Relaxed surfaces of Zr3Zn11 (Immm)

Miller indices refer to the conventional cell with roughly a = 4.2 Å, b = 9.1 Å, c = 12.0 Å. A slab's termination, or an adsorbate's site, needn't be the most stable one. Unless it was free, the lattice is the bulk crystal's, which may come from another functional.

A (010) slab (33 Zn and 9 Zr atoms), relaxed in r2SCAN:
42
Lattice="4.0845 0 0 0 11.9628 0 0 0 28.0218" pbc="T T F"
Zn 0 1.803 7.728
Zn 0 10.16 7.728
Zn 2.042 0 7.989
Zn 0 4.403 8.191
Zn 0 7.559 8.191
Zr 2.042 2.54 9.515
Zr 2.042 5.981 9.5
Zr 2.042 9.423 9.515
Zn 0 0 9.595
Zn 0 4.187 10.681
Zn 0 7.776 10.681
Zn 2.042 0 11.136
Zn 0 1.751 11.476
Zn 0 10.212 11.476
Zn 2.042 4.286 12.035
Zn 2.042 7.676 12.035
Zn 0 5.981 12.4
Zn 2.042 1.839 12.815
Zn 2.042 10.124 12.815
Zr 0 0 14.011
Zr 0 3.531 14.011
Zn 2.042 5.981 14.011
Zr 0 8.432 14.011
Zn 2.042 1.839 15.207
Zn 2.042 10.124 15.207
Zn 0 5.981 15.622
Zn 2.042 4.286 15.987
Zn 2.042 7.676 15.987
Zn 0 1.751 16.546
Zn 0 10.212 16.546
Zn 2.042 0 16.886
Zn 0 4.187 17.341
Zn 0 7.776 17.341
Zn 0 0 18.427
Zr 2.042 2.54 18.506
Zr 2.042 5.981 18.522
Zr 2.042 9.423 18.506
Zn 0 4.403 19.831
Zn 0 7.559 19.831
Zn 2.042 0 20.032
Zn 0 1.803 20.294
Zn 0 10.16 20.294

A (011) slab (44 Zn and 12 Zr atoms), relaxed in r2SCAN:
56
Lattice="7.7728 0 0 -2.1464 7.882 0 0 0 29.4332" pbc="T T F"
Zn 4.529 3.354 7.791
Zn 1.924 2.625 8.139
Zn 0.852 6.598 8.287
Zn 3.844 1.091 8.675
Zn 2.805 4.949 8.662
Zn 0.299 4.29 8.89
Zn 1.357 0.399 9.016
Zr 5.623 5.684 9.14
Zr 6.614 1.881 9.166
Zn 3.21 7.216 9.721
Zn 4.39 3.325 10.322
Zn 5.458 7.833 10.921
Zr 1.566 2.524 11.018
Zn -0.972 3.966 11.039
Zr 0.419 6.492 11.076
Zn 4.196 1.043 11.184
Zn 3.044 5.163 11.188
Zn 6.493 1.791 12.138
Zn 5.406 5.675 12.133
Zn 2.725 0.74 13.097
Zn 1.606 4.675 13.086
Zr 4.149 3.252 13.23
Zr 3.127 7.197 13.232
Zn 0.341 0.076 13.366
Zn -0.782 4.035 13.492
Zn 1.308 2.466 14.156
Zn 0.231 6.421 14.172
Zn 6.59 1.761 14.708
Zn 5.482 5.759 14.725
Zn 4.068 1.099 15.261
Zn 2.99 5.054 15.277
Zn 5.081 3.485 15.941
Zn 3.957 7.444 16.067
Zr 1.171 0.323 16.201
Zr 0.15 4.268 16.204
Zn 2.692 2.845 16.347
Zn 1.573 6.781 16.336
Zn 6.666 1.845 17.3
Zn 5.578 5.73 17.295
Zn 1.254 2.357 18.245
Zn 0.103 6.478 18.249
Zr 3.88 1.028 18.357
Zn 5.271 3.555 18.394
Zr 2.733 4.996 18.416
Zn 4.467 7.569 18.512
Zn -0.091 4.195 19.111
Zn 1.089 0.305 19.712
Zr 6.448 1.836 20.293
Zr 5.458 5.639 20.267
Zn 2.941 7.122 20.417
Zn 3.999 3.23 20.543
Zn 1.493 2.572 20.772
Zn 0.454 6.429 20.758
Zn 3.446 0.923 21.146
Zn 2.374 4.896 21.294
Zn -0.23 4.166 21.642

A (123) slab (55 Zn and 15 Zr atoms), relaxed in r2SCAN:
70
Lattice="7.7728 0 0 -3.1204 11.7844 0 0 0 26.1044" pbc="T T F"
Zn 0.415 8.221 7.568
Zn 0.546 10.674 7.738
Zn 5.032 1.008 7.815
Zn 7.316 0.092 7.93
Zn 2.151 4.245 8.09
Zn -0.62 2.576 8.192
Zn 4.697 3.506 8.239
Zr -0.631 5.481 8.192
Zr 3.077 9.265 8.332
Zn 4.298 6.052 8.36
Zn -1.974 7.988 8.434
Zr 2.285 1.373 8.628
Zn 1.883 6.622 8.725
Zn -1.819 10.437 8.71
Zn 1.658 11.284 9.925
Zn 0.823 3.345 10.101
Zn 4.621 1.907 10.363
Zn 6.239 3.973 10.39
Zr 0.479 8.616 10.396
Zn 3.374 7.427 10.549
Zr 7.414 0.699 10.667
Zn 0.537 5.696 10.702
Zn 5.826 6.545 10.693
Zn -2.4 9.173 10.81
Zr 3.412 4.565 10.861
Zn -0.749 11.235 10.909
Zn 2.997 9.77 11.227
Zn 2.28 1.897 11.365
Zn 5.882 2.571 12.368
Zn 1.967 6.511 12.471
Zn 5.663 4.975 12.786
Zn -0.418 7.098 12.757
Zr 1.564 11.733 12.826
Zn 4.51 10.552 12.971
Zr 0.714 3.794 13.052
Zn 1.57 8.82 13.133
Zn -0.847 9.686 13.052
Zn 1.845 0.489 13.348
Zn 3.537 2.612 13.319
Zr 4.516 7.638 13.279
Zn 7.233 1.076 13.634
Zn 3.318 5.016 13.737
Zn -0.852 5.69 14.739
Zn 3.083 9.601 14.878
Zr 5.788 3.023 15.243
Zn -0.944 8.137 15.196
Zn 0.706 10.199 15.294
Zn 3.374 1.043 15.412
Zn 0.89 1.891 15.402
Zr 1.786 6.889 15.438
Zn 5.826 0.161 15.556
Zn 2.961 3.614 15.714
Zn 4.579 5.68 15.742
Zr -2.173 10.755 15.709
Zn 0.605 4.242 16.003
Zn 4.421 8.088 16.18
Zn 7.316 0.965 17.379
Zn 0.125 8.935 17.395
Zr -0.858 6.214 17.476
Zn 4.902 1.535 17.744
Zn 0.281 11.383 17.67
Zr 3.003 10.106 17.772
Zr 2.058 2.106 17.913
Zn 4.502 4.081 17.865
Zn 2.047 5.012 17.913
Zn -0.724 3.343 18.015
Zn 1.884 7.495 18.175
Zn 4.168 6.58 18.29
Zn -2.239 8.698 18.366
Zn -2.109 11.15 18.537

A (100) slab (66 Zn and 18 Zr atoms), relaxed in r2SCAN:
84
Lattice="9.0485 0 0 0 11.9628 0 0 0 25.2113" pbc="T T F"
Zn 2.387 1.515 7.288
Zn 6.662 1.515 7.288
Zn 2.387 10.448 7.288
Zn 6.662 10.448 7.288
Zn 3.184 4.007 7.356
Zn 5.865 4.007 7.356
Zn 1.487 5.981 7.408
Zn 7.562 5.981 7.408
Zn 3.184 7.956 7.356
Zn 5.865 7.956 7.356
Zr 0 3.469 7.576
Zr 0 8.494 7.576
Zr 0 0 7.736
Zn 4.524 0 7.719
Zr 4.524 5.981 9.374
Zr 4.524 2.51 9.499
Zn 2.002 4.373 9.526
Zn 7.046 4.373 9.526
Zn 2.002 7.59 9.526
Zn 7.046 7.59 9.526
Zr 4.524 9.453 9.499
Zn 2.752 0 9.579
Zn 6.296 0 9.579
Zn 1.228 1.939 9.553
Zn 7.82 1.939 9.553
Zn 0 5.981 9.588
Zn 1.228 10.024 9.553
Zn 7.82 10.024 9.553
Zr 0 0 11.469
Zn 4.524 0 11.499
Zn 2.549 1.722 11.594
Zn 6.499 1.722 11.594
Zr 0 3.544 11.604
Zn 3.329 4.165 11.568
Zn 5.72 4.165 11.568
Zn 1.629 5.981 11.642
Zn 7.42 5.981 11.642
Zn 3.329 7.798 11.568
Zn 5.72 7.798 11.568
Zr 0 8.418 11.604
Zn 2.549 10.241 11.594
Zn 6.499 10.241 11.594
Zn 2.896 0 13.57
Zn 6.153 0 13.57
Zn 1.196 1.816 13.643
Zn 7.853 1.816 13.643
Zr 4.524 2.437 13.607
Zn 1.975 4.26 13.617
Zn 7.073 4.26 13.617
Zn 1.975 7.703 13.617
Zn 7.073 7.703 13.617
Zr 4.524 9.526 13.607
Zn 1.196 10.147 13.643
Zn 7.853 10.147 13.643
Zn 0 5.981 13.712
Zr 4.524 5.981 13.742
Zn 4.524 0 15.624
Zn 1.772 5.981 15.632
Zn 7.276 5.981 15.632
Zn 2.522 1.609 15.685
Zn 6.527 1.609 15.685
Zr 0 3.471 15.713
Zn 3.296 4.043 15.659
Zn 5.752 4.043 15.659
Zn 3.296 7.92 15.659
Zn 5.752 7.92 15.659
Zr 0 8.491 15.713
Zn 2.522 10.354 15.685
Zn 6.527 10.354 15.685
Zr 0 0 15.837
Zn 0 5.981 17.493
Zr 4.524 5.981 17.475
Zr 4.524 2.512 17.635
Zr 4.524 9.451 17.635
Zn 3.038 0 17.804
Zn 6.011 0 17.804
Zn 1.341 1.974 17.855
Zn 7.708 1.974 17.855
Zn 2.138 4.467 17.923
Zn 6.911 4.467 17.923
Zn 2.138 7.496 17.923
Zn 6.911 7.496 17.923
Zn 1.341 9.988 17.855
Zn 7.708 9.988 17.855

A (130) slab (55 Zn and 15 Zr atoms), relaxed in r2SCAN with the first 25 atoms held:
70
Lattice="9.6842 0 0 2.2954 9.4082 0 0 0 27.3942" pbc="T T F"
Zn 8.33 1.293 11.519
Zn 3.23 7.787 11.519
Zn 10.898 6.408 11.656
Zn 8.809 9.068 11.656
Zn 4.268 3.352 12.353
Zn 6.341 4.98 12.484
Zn 8.414 6.608 12.615
Zn 3.873 0.892 13.312
Zn 1.784 3.551 13.312
Zn 9.451 2.173 13.449
Zn 4.351 8.667 13.449
Zr 6.56 2.042 13.697
Zr 3.538 5.889 13.697
Zr 11.039 8.669 13.697
Zn 10.331 5.757 13.945
Zn 8.042 8.671 13.945
Zn 8.313 4.379 14.082
Zn 6.225 7.039 14.082
Zn 1.684 1.323 14.779
Zn 3.757 2.95 14.91
Zn 5.83 4.578 15.042
Zn 8.884 1.522 15.738
Zn 3.584 8.27 15.738
Zn 6.867 0.144 15.875
Zn 1.767 6.638 15.875
Zn 9.496 7.458 7.843
Zn 7.375 3.258 8.51
Zn 9.393 4.882 8.451
Zn 4.914 6.392 8.51
Zn 6.969 7.969 8.451
Zn 3.427 0.901 8.914
Zn 1.688 3.116 8.914
Zr 6.458 0.676 9.011
Zr 4.507 3.54 8.997
Zr 2.187 6.114 9.011
Zn 9.263 1.754 9.208
Zn 3.899 8.583 9.208
Zn 6.894 5.414 9.689
Zn 11.045 8.674 10.023
Zn 8.875 6.97 10.201
Zn 6.526 2.956 10.905
Zn 4.419 5.64 10.905
Zn 4.642 1.317 11.035
Zn 2.379 4.198 11.035
Zr 1.635 1.284 11.29
Zr 9.195 4.082 11.268
Zr 6.145 7.966 11.268
Zr 10.586 3.87 16.114
Zr 6.269 9.367 16.114
Zr 8.47 6.652 16.151
Zn 7.73 3.719 16.371
Zn 5.445 6.628 16.371
Zn 5.703 2.279 16.498
Zn 3.566 5.001 16.498
Zn 11.107 8.723 17.046
Zn 1.217 0.956 17.248
Zn 3.208 2.52 17.649
Zn 10.547 6.125 18.237
Zn 8.451 8.795 18.237
Zr 7.956 1.753 18.422
Zr 5.618 4.412 18.376
Zr 3.589 7.314 18.422
Zn 8.426 4.758 18.511
Zn 6.62 7.058 18.511
Zn 3.141 0.006 18.923
Zn 5.176 1.615 18.909
Zn 0.75 3.05 18.923
Zn 2.796 4.646 18.909
Zn 10.658 8.37 19.478
Zn 0.66 0.518 19.685

A (012) slab (55 Zn and 15 Zr atoms), relaxed in r2SCAN:
70
Lattice="4.0845 0 0 0 21.6936 0 0 0 26.8227" pbc="T T F"
Zn 0 18.849 7.735
Zn 2.042 5.034 7.836
Zn 0 21.566 8.048
Zn 2.042 14.946 8.061
Zr 2.042 11.731 8.255
Zn 0 13.631 8.414
Zn 0 3.693 8.538
Zr 0 6.856 8.47
Zn 2.042 17.586 8.533
Zn 2.042 20.243 8.537
Zn 0 9.829 8.557
Zr 2.042 1.555 9.069
Zn 2.042 8.698 9.168
Zn 0 16.154 9.163
Zn 2.042 4.173 10.18
Zn 0 11.886 10.225
Zn 2.042 6.664 10.54
Zr 0 18.886 10.497
Zn 0 0.321 10.645
Zr 2.042 13.858 10.731
Zn 2.042 10.663 10.937
Zn 2.042 16.83 10.93
Zn 0 2.877 11.085
Zn 2.042 20.803 11.097
Zn 0 5.524 11.354
Zr 0 8.585 11.354
Zn 0 15.74 11.673
Zn 2.042 1.453 11.94
Zn 2.042 18.838 12.486
Zn 0 11.206 12.585
Zn 0 13.656 12.886
Zr 2.042 4.165 13.084
Zn 2.042 7.234 13.056
Zn 0 17.721 13.285
Zn 2.042 9.895 13.411
Zr 0 20.742 13.411
Zn 0 2.069 13.538
Zr 2.042 15.625 13.738
Zn 2.042 12.557 13.766
Zn 0 6.134 13.936
Zn 0 8.584 14.237
Zn 2.042 0.952 14.337
Zn 2.042 18.337 14.882
Zn 0 4.051 15.149
Zr 0 11.206 15.469
Zn 0 14.266 15.469
Zn 0 16.914 15.737
Zn 2.042 20.681 15.726
Zn 2.042 2.961 15.893
Zn 2.042 9.127 15.886
Zr 2.042 5.932 16.092
Zn 0 19.47 16.178
Zr 0 0.905 16.326
Zn 2.042 13.127 16.283
Zn 0 7.905 16.597
Zn 2.042 15.617 16.643
Zn 0 3.636 17.66
Zn 2.042 11.092 17.655
Zr 2.042 18.235 17.754
Zn 2.042 2.205 18.29
Zn 0 9.961 18.265
Zn 0 16.097 18.285
Zn 2.042 21.241 18.285
Zn 0 6.16 18.408
Zr 0 12.935 18.353
Zr 2.042 8.059 18.568
Zn 2.042 4.845 18.761
Zn 0 19.918 18.775
Zn 2.042 14.756 18.986
Zn 0 0.942 19.088

A (031) slab (44 Zn and 12 Zr atoms), relaxed in r2SCAN with the first 19 atoms held:
56
Lattice="4.0845 0 0 2.0423 18.5057 0 0 0 27.0066" pbc="T T F"
Zn 4.085 3.996 11.883
Zn 2.042 5.713 11.99
Zr 2.042 16.294 12.041
Zn 4.085 8.368 12.092
Zn 2.042 10.085 12.199
Zn 4.085 14.204 12.751
Zr 4.085 1.216 12.905
Zn 4.085 11.648 12.918
Zn 2.042 7.884 13.349
Zn 2.042 3.588 13.503
Zn 4.085 17.797 13.657
Zr 4.085 5.959 14.101
Zn 2.042 14.033 14.088
Zn 2.042 11.478 14.255
Zn 4.085 15.596 14.807
Zn 2.042 17.313 14.915
Zn 2.042 1.462 15.016
Zr 4.085 9.388 14.966
Zn 4.085 3.179 15.124
Zn 4.085 3.65 7.477
Zn 2.042 17.893 7.791
Zn 4.083 6.538 8.266
Zr 2.041 1.422 8.382
Zn 4.085 9.133 8.409
Zr 2.042 4.678 9.127
Zn 2.042 10.801 9.063
Zn 4.084 17.053 9.103
Zn 4.085 12.592 9.227
Zn 2.042 15.449 9.201
Zn 4.084 2.683 9.82
Zr 2.043 8.043 10.006
Zn 4.084 0.187 10.125
Zn 4.084 14.829 10.4
Zn 4.085 10.461 10.647
Zn 4.085 6.178 10.728
Zn 2.042 2.429 11.19
Zr 2.042 12.857 11.162
Zn 4.084 18.33 11.328
Zn 2.043 7.267 15.709
Zn 2.042 4.711 15.766
Zr 4.085 12.824 15.834
Zn 4.084 0.985 16.265
Zn 2.042 15.226 16.363
Zn 2.043 10.852 16.63
Zr 4.085 17.634 17.001
Zn 4.085 4.611 17.132
Zn 4.085 7.227 17.207
Zr 2.041 2.527 17.809
Zn 2.042 8.602 17.82
Zn 4.085 10.132 17.75
Zn 2.042 13.103 17.775
Zn 4.085 14.877 17.948
Zr 2.042 5.676 18.519
Zn 2.042 16.557 18.601
Zn 4.085 0.658 18.728
Zn 4.084 3.44 19.464

A (121) slab (44 Zn and 12 Zr atoms), relaxed in r2SCAN:
56
Lattice="7.7728 0 0 0.3597 9.6775 0 0 0 26.2825" pbc="T T F"
Zn 7.838 4.258 7.524
Zn 2.64 4.905 7.535
Zn 7.263 0.132 8.041
Zr 0.779 7.006 8.094
Zn 5.734 2.546 8.254
Zn 3.572 7.763 8.337
Zn 1.95 0.248 8.531
Zr 5.413 5.368 8.653
Zn 5.978 8.113 8.66
Zn 0.406 2.258 9.113
Zn 4.367 0.502 9.355
Zr 3.122 3.081 9.662
Zn 2.883 5.944 9.915
Zn 0.576 4.801 9.954
Zn 7.129 6.932 10.506
Zn 1.713 8.068 10.476
Zn 5.888 3.001 10.715
Zr 6.9 0.201 10.949
Zn 2.002 0.858 11.125
Zn 4.452 4.914 11.427
Zr 4.513 7.947 11.407
Zn 0.51 2.936 11.655
Zn 4.36 1.173 11.846
Zn 6.833 5.103 12.148
Zn 2.954 3.049 12.551
Zr 1.855 5.79 12.583
Zn 1.996 8.738 12.807
Zn 7.344 7.63 12.852
Zn 0.33 1.073 13.43
Zn 6.037 9.642 13.476
Zr 5.819 2.913 13.699
Zn 4.72 5.654 13.731
Zn 0.84 3.6 14.134
Zn 3.313 7.53 14.437
Zn 7.164 5.767 14.627
Zr 3.16 0.756 14.876
Zn 3.221 3.789 14.855
Zn 5.672 7.845 15.157
Zr 0.774 8.502 15.333
Zn 1.786 5.702 15.567
Zn 5.961 0.635 15.807
Zn 0.544 1.771 15.776
Zn 7.098 3.902 16.329
Zn 4.79 2.759 16.368
Zr 4.552 5.622 16.621
Zn 3.307 8.201 16.928
Zn 7.267 6.445 17.17
Zn 1.695 0.59 17.622
Zr 2.261 3.335 17.629
Zn 5.724 8.455 17.752
Zn 4.102 0.939 17.945
Zn 1.94 6.157 18.029
Zr 6.895 1.697 18.188
Zn 0.411 8.571 18.241
Zn 5.034 3.798 18.747
Zn 7.609 4.445 18.758

A (013) slab (66 Zn and 18 Zr atoms), relaxed in r2SCAN:
84
Lattice="8.1691 0 0 2.0423 14.8323 0 0 0 25.9469" pbc="T T F"
Zr 8.163 0.196 7.923
Zn 8.169 3.086 7.97
Zr 2.038 5.097 8.179
Zr 6.129 5.09 8.178
Zn 4.081 3.251 8.32
Zn 2.041 8.28 8.535
Zn 6.127 8.3 8.534
Zn 2.044 1.956 8.629
Zn 6.121 1.962 8.631
Zn 8.164 6.919 8.645
Zn 4.088 6.933 8.686
Zn 4.047 12.114 8.887
Zn 8.212 12.14 8.87
Zn 2.028 10.758 9.438
Zn 6.145 10.821 9.492
Zn 4.149 14.514 9.628
Zn 8.102 14.523 9.639
Zn 4.092 9.327 9.794
Zn 8.164 9.28 9.836
Zn 8.167 4.781 10.029
Zn 2.042 13.28 10.248
Zn 4.085 5.012 10.273
Zn 6.126 13.278 10.331
Zr 4.081 1.435 10.692
Zn 2.076 3.597 10.673
Zn 6.092 3.599 10.676
Zr 8.171 1.41 10.755
Zr 1.965 6.744 10.987
Zr 6.201 6.759 10.976
Zn 2.044 9.624 11.666
Zn 6.125 9.637 11.696
Zr 8.159 11.692 11.75
Zr 4.094 11.694 11.752
Zn 4.084 8.453 12.198
Zn 4.105 14.684 12.241
Zn 8.15 14.685 12.245
Zn 8.17 3.883 12.323
Zn 8.17 8.468 12.257
Zn 4.084 3.749 12.414
Zn 2.045 13.445 12.836
Zn 4.086 6.176 12.929
Zn 2.005 2.412 12.974
Zn 6.164 2.412 12.972
Zn 6.126 13.481 13.018
Zn 8.167 6.211 13.111
Zn 4.085 1.075 13.533
Zn 8.168 0.941 13.624
Zn 2.061 4.972 13.702
Zn 6.107 4.972 13.706
Zn 2.042 11.189 13.69
Zn 6.128 11.204 13.749
Zr 2.052 7.964 14.197
Zr 6.118 7.962 14.195
Zn 4.087 10.02 14.251
Zn 8.168 10.032 14.281
Zr 4.01 12.898 14.971
Zr 8.246 12.913 14.96
Zr 8.167 3.414 15.192
Zn 2.077 1.226 15.271
Zn 6.093 1.227 15.274
Zr 4.088 3.389 15.255
Zn 4.085 6.378 15.616
Zn 8.17 6.377 15.699
Zn 6.126 14.645 15.674
Zn 8.171 0.043 15.918
Zn 2.047 10.376 16.111
Zn 6.12 10.33 16.153
Zn 2.109 5.133 16.307
Zn 6.062 5.142 16.319
Zn 4.066 8.836 16.455
Zn 8.184 8.899 16.509
Zn 2 7.517 17.077
Zn 6.164 7.543 17.06
Zn 2.048 2.863 17.315
Zn 6.125 2.868 17.318
Zn 2.047 12.738 17.302
Zn 6.123 12.723 17.261
Zn 4.084 11.357 17.413
Zn 8.17 11.376 17.412
Zn 4.088 1.573 17.626
Zr 4.083 14.567 17.769
Zr 8.174 14.559 17.768
Zn 8.17 1.738 17.977
Zr 8.175 4.628 18.024

A (130) slab (110 Zn and 30 Zr atoms), relaxed in r2SCAN:
140
Lattice="9.6842 0 0 5.0933 18.8164 0 0 0 27.3942" pbc="T T F"
Zn 5.188 11.307 7.928
Zn 7.045 9.606 8.087
Zn 9.139 8.008 8.178
Zn 2.671 3.301 8.388
Zn 4.66 5.85 8.418
Zn 4.927 13.867 8.547
Zn 12.511 15.449 8.5
Zn 4.523 1.342 8.595
Zn 6.834 4.304 8.591
Zn 12.408 11.078 8.572
Zn 10.232 12.527 8.565
Zn 8.774 5.752 8.847
Zn 11.249 8.919 8.898
Zn 6.852 15.628 8.92
Zn 8.561 17.847 8.864
Zr 9.599 3.166 9.045
Zr 1.847 6.091 8.974
Zn 6.769 7.236 8.968
Zr 4.332 8.72 9.03
Zr 9.664 15.284 8.971
Zn 1.814 0.975 9.128
Zn 9.205 10.363 9.122
Zr 7.447 12.661 9.111
Zr 11.547 18.005 9.081
Zn 4.693 16.931 9.169
Zn 6.774 2.07 9.781
Zn 8.862 0.582 9.901
Zn 4.658 3.767 9.902
Zn 12.143 13.421 9.873
Zn 4.459 11.908 10.318
Zn 6.432 10.239 10.454
Zn 2.132 3.741 10.827
Zn 4.155 6.365 10.822
Zn 9.743 5.144 11.034
Zn 2.366 8.081 11.049
Zn 9.636 13.237 10.975
Zn 11.698 15.826 10.956
Zr 8.999 8.111 11.137
Zn 7.642 14.709 11.09
Zn 9.711 17.353 11.064
Zr 6.744 17.564 11.167
Zr 6.86 5.271 11.259
Zn 6.037 8.014 11.345
Zr 11.325 10.874 11.305
Zr 3.81 1.336 11.371
Zr 4.738 14.77 11.374
Zn 0.912 1.546 11.454
Zn 8.469 11.054 11.458
Zn 13.513 17.524 11.501
Zn 8.566 2.914 11.636
Zn 6.514 0.249 11.672
Zn 4.247 9.716 11.732
Zn 6.465 12.494 11.805
Zn 6.087 2.752 12.405
Zn 4.049 4.347 12.388
Zn 1.977 5.992 12.37
Zn 11.596 13.81 12.512
Zn 9.545 15.377 12.583
Zn 3.911 12.213 12.761
Zn 9.091 5.799 13.262
Zn 7.102 7.224 13.321
Zn 11.245 8.508 13.291
Zn 9.001 17.909 13.325
Zn 9.461 10.151 13.401
Zn 6.953 15.285 13.362
Zn 2.007 0.671 13.452
Zn 4.979 16.731 13.476
Zr 1.163 3.467 13.634
Zr 4.234 7.372 13.618
Zr 8.743 0.739 13.697
Zr 6.448 10.147 13.697
Zr 8.662 12.922 13.776
Zr 11.732 16.827 13.76
Zn 5.795 0.807 13.943
Zn 7.917 3.563 13.918
Zn 5.943 5.009 14.032
Zn 3.434 10.143 13.994
Zn 3.894 2.385 14.069
Zn 11.335 11.787 14.103
Zn 5.794 13.071 14.073
Zn 13.489 14.495 14.132
Zn 8.985 8.082 14.633
Zn 3.351 4.918 14.811
Zn 10.983 6.485 14.882
Zn 10.919 14.302 15.025
Zn 8.846 15.947 15.006
Zn 6.809 17.542 14.989
Zn 6.431 7.801 15.59
Zn 1.288 1.229 15.722
Zn 8.648 10.579 15.662
Zn 14.013 17.381 15.758
Zn 9.067 2.77 15.893
Zn 4.426 9.24 15.936
Zn 11.984 18.749 15.94
Zr 3.993 0.142 16.024
Zr 8.157 5.525 16.02
Zn 6.859 12.28 16.049
Zr 11.254 9.421 16.089
Zr 6.036 15.023 16.135
Zr 6.151 2.73 16.227
Zn 3.185 2.941 16.33
Zn 5.254 5.585 16.304
Zr 3.897 12.183 16.258
Zn 10.53 12.213 16.345
Zn 10.882 4.468 16.438
Zn 3.26 7.058 16.419
Zn 12.837 15.15 16.36
Zn 8.741 13.929 16.573
Zn 10.764 16.553 16.567
Zn 6.464 10.055 16.941
Zn 8.437 8.387 17.077
Zn 8.624 0.896 17.493
Zn 10.437 6.874 17.522
Zn 8.237 16.527 17.492
Zn 6.121 18.224 17.613
Zn 8.203 3.364 18.225
Zn 5.988 0.503 18.266
Zr 1.349 2.289 18.313
Zr 5.449 7.633 18.283
Zn 3.691 9.931 18.272
Zr 12.981 17.128 18.349
Zr 3.231 5.011 18.424
Zr 8.563 11.574 18.364
Zn 6.127 13.058 18.427
Zr 11.049 14.204 18.421
Zn 4.335 2.448 18.53
Zn 6.044 4.666 18.474
Zn 11.331 11.376 18.496
Zn 4.122 14.542 18.547
Zn 3.279 0.136 18.8
Zn 7.969 6.427 18.847
Zn 2.664 7.767 18.829
Zn 10.171 9.216 18.822
Zn 6.061 15.991 18.803
Zn 10.068 4.846 18.894
Zn 8.236 14.444 18.976
Zn 10.224 16.993 19.006
Zn 3.757 12.287 19.216
Zn 5.851 10.689 19.307
Zn 7.708 8.987 19.466
